Relaxed structures from a DFT study of the reaction H* + H* → H2(g) (recombinative desorption) at the two atoms of one dimer (Si-H and Si-H) on H-covered Si(001)-2×1, with one P atom in the nearest like top site that isn't bonded to the site

They can include metastable forms and reference structures, such as a clean host or a free molecule. Learned potentials proposed many of the starting structures, and made any amorphous part.

A slab (H47PSi111), relaxed in r2SCAN+rVV10 with the first 64 atoms held:
159
Lattice="15.3748 0 0 0 15.3748 0 0 0 25" pbc="T T F"
H 1.922 0.789 6
H 5.766 0.789 6
H 9.609 0.789 6
H 13.453 0.789 6
H 1.922 3.055 6
H 5.766 3.055 6
H 9.609 3.055 6
H 13.453 3.055 6
H 1.922 4.633 6
H 5.766 4.633 6
H 9.609 4.633 6
H 13.453 4.633 6
H 1.922 6.899 6
H 5.766 6.899 6
H 9.609 6.899 6
H 13.453 6.899 6
H 1.922 8.476 6
H 5.766 8.476 6
H 9.609 8.476 6
H 13.453 8.476 6
H 1.922 10.742 6
H 5.766 10.742 6
H 9.609 10.742 6
H 13.453 10.742 6
H 1.922 12.32 6
H 5.766 12.32 6
H 9.609 12.32 6
H 13.453 12.32 6
H 1.922 14.586 6
H 5.766 14.586 6
H 9.609 14.586 6
H 13.453 14.586 6
Si 1.922 1.922 6.968
Si 5.766 1.922 6.968
Si 9.609 1.922 6.968
Si 13.453 1.922 6.968
Si 1.922 5.766 6.968
Si 5.766 5.766 6.968
Si 9.609 5.766 6.968
Si 13.453 5.766 6.968
Si 1.922 9.609 6.968
Si 5.766 9.609 6.968
Si 9.609 9.609 6.968
Si 13.453 9.609 6.968
Si 1.922 13.453 6.968
Si 5.766 13.453 6.968
Si 9.609 13.453 6.968
Si 13.453 13.453 6.968
Si 0 1.922 8.327
Si 3.844 1.922 8.327
Si 7.687 1.922 8.327
Si 11.531 1.922 8.327
Si 0 5.766 8.327
Si 3.844 5.766 8.327
Si 7.687 5.766 8.327
Si 11.531 5.766 8.327
Si 0 9.609 8.327
Si 3.844 9.609 8.327
Si 7.687 9.609 8.327
Si 11.531 9.609 8.327
Si 0 13.453 8.327
Si 3.844 13.453 8.327
Si 7.687 13.453 8.327
Si 11.531 13.453 8.327
Si 3.881 0.003 9.69
Si 7.651 -0.001 9.682
Si 15.34 0.001 9.687
Si 3.872 3.844 9.68
Si 7.652 3.844 9.679
Si 11.571 3.844 9.675
Si 15.343 3.844 9.685
Si 3.881 7.684 9.69
Si 7.651 7.688 9.682
Si 11.568 7.689 9.682
Si 15.341 7.686 9.687
Si 3.876 11.531 9.685
Si 7.654 11.531 9.685
Si 11.56 11.531 9.687
Si 15.339 11.531 9.685
Si 11.568 15.373 9.682
Si 9.616 3.844 10.935
Si 9.609 7.701 10.945
Si 9.609 15.361 10.945
Si 1.923 0.002 10.96
Si 1.922 3.844 10.96
Si 1.923 7.686 10.96
Si 1.92 11.531 10.958
Si 9.605 11.531 10.965
Si 5.774 0.009 11.139
Si 13.449 0.004 11.133
Si 5.76 3.844 11.117
Si 13.452 3.844 11.125
Si 5.773 7.678 11.139
Si 13.449 7.684 11.133
Si 5.766 11.531 11.128
Si 13.449 11.531 11.129
Si 9.614 1.917 12.236
Si 9.614 5.771 12.235
Si 1.923 1.923 12.277
Si 1.922 5.764 12.277
Si 1.92 9.609 12.274
Si 9.604 9.607 12.279
Si 1.92 13.453 12.274
Si 9.604 13.455 12.279
Si 5.776 1.944 12.54
Si 13.443 1.931 12.535
Si 5.776 5.743 12.54
Si 13.443 5.756 12.535
Si 5.765 9.607 12.53
Si 13.448 9.608 12.532
Si 5.765 13.455 12.53
Si 13.448 13.454 12.532
Si 7.839 2.004 13.746
Si 7.839 5.683 13.745
Si 0.106 1.924 13.77
Si 3.736 1.927 13.773
Si 11.392 1.924 13.758
Si 0.106 5.763 13.77
Si 3.736 5.76 13.773
Si 11.392 5.763 13.758
Si 0.107 9.609 13.768
Si 3.732 9.608 13.767
Si 7.792 9.588 13.774
Si 11.415 9.606 13.774
Si 0.107 13.453 13.769
Si 3.733 13.454 13.768
Si 7.792 13.474 13.774
Si 11.415 13.456 13.773
Si 10.654 3.844 14.925
Si 0.717 0.001 14.987
Si 3.127 0.001 14.988
Si 10.799 0.007 14.987
Si 8.392 0.052 14.981
Si 0.714 3.844 14.992
Si 3.121 3.844 14.997
Si 8.392 7.635 14.981
Si 0.717 7.686 14.987
Si 3.126 7.686 14.987
Si 10.799 7.68 14.987
Si 0.717 11.531 14.987
Si 3.125 11.531 14.987
Si 8.397 11.531 14.988
Si 10.806 11.531 14.988
P 8.315 3.844 15.052
H 11.11 3.844 16.345
H 0.183 0.001 16.382
H 3.66 -0.001 16.382
H 11.339 0.023 16.378
H 7.854 0.052 16.374
H 0.173 3.844 16.384
H 3.656 3.844 16.39
H 7.853 7.633 16.374
H 0.184 7.686 16.381
H 3.659 7.69 16.382
H 11.34 7.665 16.378
H 0.182 11.53 16.381
H 3.66 11.531 16.38
H 7.867 11.531 16.383
H 11.339 11.531 16.383
